Relaxed point defects in Zr2AlC (P63/mmc)

Each is one defect in a periodic cell, named by the atoms that it adds and removes. Nearby atoms may have rearranged, and its site needn't be the most stable one. Unless it was free, the lattice is the bulk crystal's, which may come from another functional.

One interstitial H atom (Al14C14HZr28), relaxed in r2SCAN with the lattice free:
57
Lattice="6.6395 5.7499 0 1.6599 -8.6249 0 0 0 -14.5871" pbc="T T T"
C 3.32 -5.747 -14.561
C 1.66 -2.882 -14.556
C 4.98 -2.874 -14.57
C 8.298 -2.875 -14.561
C 3.322 0 -14.561
C 6.633 0.005 -14.556
C 4.987 2.88 -14.556
Zr 1.662 -4.792 -13.296
Zr 4.98 -4.789 -13.302
Zr 3.321 -1.917 -13.302
Zr 6.639 -1.917 -13.302
Zr 1.66 0.959 -13.294
Zr 4.978 0.958 -13.296
Zr 6.64 3.836 -13.296
Al 1.66 -6.72 -10.92
Al 3.332 -3.828 -10.921
Al 6.63 -3.825 -10.921
Al 1.671 -0.951 -10.92
Al 4.978 -0.97 -10.921
Al 3.309 1.924 -10.92
Al 6.64 1.917 -10.921
Zr 1.662 -4.791 -8.545
Zr 4.979 -4.789 -8.541
Zr 3.322 -1.916 -8.541
Zr 6.638 -1.917 -8.541
Zr 1.66 0.959 -8.54
Zr 4.979 0.958 -8.545
Zr 6.639 3.836 -8.545
C 3.32 -5.749 -7.277
C 1.66 -2.876 -7.282
C 4.98 -2.874 -7.273
C 0 0.001 -7.277
C 3.321 0 -7.277
C 6.638 0.002 -7.282
C 4.982 2.877 -7.282
Zr 1.65 -6.701 -6.015
Zr 3.32 -3.832 -6.009
Zr 6.64 -3.833 -6.009
Zr 1.659 -0.97 -6.015
Zr 4.981 -0.957 -6.009
Zr 3.331 1.923 -6.015
Zr 6.64 1.917 -6.012
Al 1.66 0.959 -3.777
Al 1.648 -4.791 -3.628
Al 4.982 -4.8 -3.628
Al 3.311 -1.914 -3.628
Al 6.646 -1.909 -3.628
Al 4.986 0.97 -3.628
Al 6.646 3.823 -3.628
H 1.66 0.959 -2.05
Zr 1.646 -6.699 -1.236
Zr 3.319 -3.833 -1.246
Zr 6.641 -3.834 -1.246
Zr 1.66 -0.974 -1.236
Zr 4.98 -0.956 -1.246
Zr 3.335 1.926 -1.236
Zr 6.64 1.917 -1.238
